Relaxed structures: P-3m1 SrMg2As2(10-11) on Pmn21 Cu2CdSiSe4(010)

3 cells of SrMg2As2(10-11) on 2 of Cu2CdSiSe4(010), with [01-1-1] along [101]; the film is strained by −0.7% and −3.9% in the plane and +1.0% along its normal. The learned potential PET-MAD placed the film on the substrate, for up to three pairs of terminations. DFT then relaxed up to 6 Å on each side of the interface, with the rest of the substrate held and the rest of the film rigid, and the same atoms of each slab alone.

The interface (36 As, 16 Cd, 32 Cu, 36 Mg, 64 Se, 16 Si and 18 Sr atoms), relaxed in r2SCAN+rVV10:
218
Lattice="6.5564 7.9889 0 -6.5564 7.9889 0 0 0 60.48" pbc="T T F"
Se -0.84 2.194 7.311
Se -0.837 5.81 7.316
Se -0.84 10.183 7.311
Se -0.837 13.799 7.316
Se 2.246 3.993 8.14
Cu -3 10.026 8.149
Cu 3.556 10.026 8.149
Se 2.246 11.982 8.14
Cu -3.002 5.947 8.155
Cu 3.555 5.947 8.155
Si -0.057 4 8.467
Si -0.057 11.989 8.467
Se -3.996 7.988 8.75
Cd -0.143 8 8.652
Se 2.561 7.988 8.75
Cd 6.413 8 8.652
Cd 3.244 3.994 10.646
Cd 3.244 11.983 10.646
Se -0.646 3.996 10.702
Se -0.646 11.985 10.702
Si -3.323 7.989 10.934
Si 3.233 7.989 10.934
Se -1.04 7.989 11.135
Se 5.517 7.989 11.135
Cu 0 2.005 11.885
Cu 0 5.984 11.885
Cu 0 9.994 11.885
Cu 0 13.973 11.885
Se -4.17 6.169 12.014
Se 2.387 6.169 12.014
Se -4.17 9.809 12.014
Se 2.387 9.809 12.014
Se -0.891 2.175 14.138
Se -0.891 5.814 14.138
Se -0.891 10.164 14.138
Se -0.891 13.803 14.138
Cu -3.278 6 14.267
Cu 3.278 6 14.267
Cu -3.278 9.978 14.267
Cu 3.278 9.978 14.267
Se 2.24 3.994 15.059
Se 2.24 11.983 15.059
Si -0.053 3.994 15.26
Si -0.053 11.983 15.26
Cd -0.023 7.989 15.431
Cd 6.533 7.989 15.431
Se -3.93 7.989 15.453
Se 2.626 7.989 15.453
Se -0.652 3.994 17.475
Cd 3.255 3.994 17.497
Se -0.652 11.983 17.475
Cd 3.255 11.983 17.497
Si -3.331 7.989 17.668
Si 3.226 7.989 17.668
Se -1.038 7.989 17.868
Se 5.519 7.989 17.868
Cu 0 2.005 18.66
Cu 0 5.984 18.66
Cu 0 9.994 18.66
Cu 0 13.973 18.66
Se -4.17 6.169 18.789
Se 2.387 6.169 18.789
Se -4.17 9.809 18.789
Se 2.387 9.809 18.789
Se -0.891 2.175 20.913
Se -0.891 5.814 20.913
Se -0.891 10.164 20.913
Se -0.891 13.803 20.913
Cu -3.278 6 21.042
Cu 3.278 6 21.042
Cu -3.278 9.978 21.042
Cu 3.278 9.978 21.042
Se 2.24 3.994 21.834
Se 2.24 11.983 21.834
Si -0.053 3.994 22.034
Si -0.053 11.983 22.034
Se -3.93 7.989 22.227
Cd -0.023 7.989 22.205
Se 2.626 7.989 22.227
Cd 6.533 7.989 22.205
Se -0.652 3.994 24.249
Se -0.652 11.983 24.249
Cd 3.255 3.994 24.271
Cd 3.255 11.983 24.271
Si -3.331 7.989 24.442
Si 3.226 7.989 24.442
Se -1.038 7.989 24.642
Se 5.519 7.989 24.642
Cu 0 2.005 25.434
Cu 0 5.984 25.434
Cu 0 9.994 25.434
Cu 0 13.973 25.434
Se -4.17 6.169 25.564
Se 2.387 6.169 25.564
Se -4.17 9.809 25.564
Se 2.387 9.809 25.564
Se -0.891 2.175 27.687
Se -0.891 5.814 27.687
Se -0.891 10.164 27.687
Se -0.891 13.803 27.687
Cu -3.272 6.02 27.823
Cu 3.291 5.997 27.797
Cu 3.277 9.945 27.815
Cu -3.267 9.985 27.799
Se 2.218 11.981 28.507
Se 2.233 3.997 28.558
Si -0.052 3.988 28.807
Si -0.062 11.995 28.801
Cd -6.539 8.006 28.971
Se -3.897 8.015 28.993
Se 2.609 7.955 28.961
Cd -0.068 7.994 29.082
Cd -3.215 4.213 30.877
Se -0.633 3.808 31.009
Cd 3.123 4.072 31.019
Se -0.751 12.025 30.992
Si 3.189 7.972 31.18
Si -3.402 8.052 31.24
Se 5.456 7.714 31.378
Cu 0.045 9.898 31.5
Cu 0.151 5.925 31.573
Se -1.095 7.904 31.623
Se 2.336 9.951 31.96
Se -4.268 6.204 32.249
Se -4.17 9.876 32.34
Se 2.334 6.234 32.404
Cu -0.021 13.53 32.86
Cu 6.229 8.05 33.502
Mg -2.451 10.624 34.341
Mg 2.068 10.693 34.461
Mg -0.138 2.808 34.55
As -0.21 12.091 34.815
As -2.323 4.052 35.097
As 2.016 4.047 35.18
Sr -0.147 6.342 35.235
Sr 4.092 6.292 35.304
Sr -4.441 6.292 35.365
As -0.149 0.459 35.728
As -2.319 8.451 35.71
As 2.001 8.477 35.748
Mg -0.18 9.699 36.428
Mg -4.449 9.731 36.496
Mg 4.158 9.735 36.474
Mg -2.313 4.537 37.748
Mg -0.173 12.568 37.7
Mg 2.001 4.546 37.786
As -4.53 5.806 38.514
As -0.162 5.821 38.542
As 4.207 5.817 38.515
Sr -2.331 8.005 38.813
Sr 2.014 8.014 38.817
Sr 6.394 7.995 38.846
As -0.164 10.258 39.023
As -4.538 10.196 39.095
As 4.221 10.205 39.083
Mg -0.161 3.493 39.812
Mg -2.346 11.482 39.812
Mg 2.025 11.482 39.812
Mg -4.532 6.26 41.2
Mg -0.161 6.26 41.2
Mg 4.21 6.26 41.2
As -2.346 7.522 41.974
As 2.025 7.522 41.974
As -0.161 15.511 41.974
Sr -4.532 9.709 42.214
Sr -0.161 9.709 42.214
Sr 4.21 9.709 42.214
As -0.16 3.909 42.458
As -2.346 11.898 42.458
As 2.025 11.898 42.458
Mg -2.346 5.172 43.233
Mg 2.025 5.172 43.233
Mg -0.161 13.161 43.233
Mg -2.346 7.939 44.621
Mg 2.025 7.939 44.621
Mg 6.396 7.939 44.621
As -4.532 9.202 45.395
As -0.161 9.202 45.395
As 4.21 9.202 45.395
Sr -0.161 3.399 45.635
Sr -2.346 11.388 45.635
Sr 2.025 11.388 45.635
As -2.346 5.589 45.879
As 2.025 5.589 45.879
As -0.16 13.578 45.879
Mg -4.532 6.852 46.654
Mg -0.161 6.852 46.654
Mg 4.21 6.852 46.654
Mg -4.532 9.619 48.042
Mg -0.161 9.619 48.042
Mg 4.21 9.619 48.042
As -0.16 2.905 48.764
As -2.346 10.894 48.764
As 2.025 10.894 48.764
Sr -2.346 5.097 49.034
Sr 2.025 5.098 49.034
Sr -0.16 13.086 49.034
As -4.531 7.295 49.329
As -0.161 7.295 49.329
As 4.21 7.295 49.329
Mg -0.159 0.591 50.09
Mg -2.345 8.58 50.09
Mg 2.026 8.58 50.09
Mg -0.156 3.417 51.372
Mg -2.341 11.406 51.372
Mg 2.029 11.406 51.372
As -2.342 4.642 52.2
As 2.028 4.642 52.2
As -0.157 12.631 52.2
Sr -4.528 6.776 52.492
Sr -0.157 6.776 52.492
Sr 4.214 6.777 52.492
As -0.156 1.024 52.758
As -2.341 9.013 52.758
As 2.029 9.013 52.758
Mg -4.527 10.3 53.21
Mg -0.156 10.3 53.21
Mg 4.215 10.3 53.21

The strained slab of P-3m1 SrMg2As2(10-11) alone (36 As, 36 Mg and 18 Sr atoms), relaxed in r2SCAN+rVV10:
90
Lattice="6.5564 7.9889 0 -6.5564 7.9889 0 0 0 32" pbc="T T F"
Mg -0.154 2.841 6.715
Mg -2.339 10.831 6.715
Mg 2.031 10.829 6.714
As -2.339 4.128 7.168
As 2.032 4.129 7.168
As -0.153 12.116 7.168
Sr -4.525 6.36 7.432
Sr -0.156 6.36 7.431
Sr 4.217 6.36 7.432
As -0.153 0.505 7.728
As -2.338 8.494 7.726
As 2.03 8.493 7.728
Mg -4.523 9.721 8.556
Mg -0.156 9.719 8.556
Mg 4.217 9.72 8.557
Mg -2.338 4.554 9.838
Mg 2.033 4.555 9.838
Mg -0.153 12.543 9.837
As -4.524 5.838 10.601
As -0.154 5.838 10.601
As 4.218 5.838 10.602
Sr -2.34 8.034 10.896
Sr 2.031 8.034 10.896
Sr 6.403 8.033 10.895
As -4.523 10.228 11.164
As -0.153 10.229 11.164
As 4.218 10.228 11.164
Mg -0.152 3.512 11.887
Mg -2.337 11.501 11.887
Mg 2.033 11.501 11.887
Mg -4.523 6.279 13.276
Mg -0.152 6.279 13.276
Mg 4.219 6.279 13.276
As -2.337 7.541 14.05
As 2.033 7.541 14.05
As -0.152 15.53 14.05
Sr -4.523 9.728 14.29
Sr -0.152 9.728 14.29
Sr 4.219 9.728 14.29
As -0.152 3.929 14.534
As -2.337 11.918 14.534
As 2.034 11.918 14.534
Mg -2.337 5.192 15.309
Mg 2.033 5.192 15.309
Mg -0.152 13.181 15.309
Mg -2.338 7.959 16.697
Mg 2.033 7.959 16.697
Mg 6.404 7.959 16.697
As -4.523 9.221 17.471
As -0.152 9.221 17.471
As 4.219 9.221 17.471
Sr -0.152 3.419 17.711
Sr -2.338 11.408 17.711
Sr 2.033 11.408 17.711
As -2.337 5.608 17.955
As 2.034 5.608 17.955
As -0.152 13.597 17.955
Mg -4.523 6.871 18.73
Mg -0.152 6.871 18.73
Mg 4.219 6.871 18.73
Mg -4.523 9.638 20.118
Mg -0.152 9.638 20.118
Mg 4.219 9.639 20.118
As -0.152 2.924 20.84
As -2.337 10.913 20.84
As 2.034 10.913 20.84
Sr -2.337 5.117 21.109
Sr 2.034 5.117 21.109
Sr -0.152 13.106 21.109
As -4.523 7.314 21.405
As -0.152 7.314 21.405
As 4.219 7.314 21.405
Mg -0.151 0.61 22.166
Mg -2.336 8.599 22.166
Mg 2.035 8.599 22.166
Mg -0.148 3.437 23.448
Mg -2.333 11.425 23.448
Mg 2.038 11.425 23.448
As -2.334 4.662 24.275
As 2.037 4.662 24.275
As -0.149 12.651 24.275
Sr -4.52 6.796 24.567
Sr -0.149 6.796 24.567
Sr 4.222 6.796 24.567
As -0.147 1.043 24.834
As -2.333 9.032 24.834
As 2.038 9.032 24.834
Mg -4.519 10.319 25.286
Mg -0.148 10.319 25.286
Mg 4.223 10.319 25.286
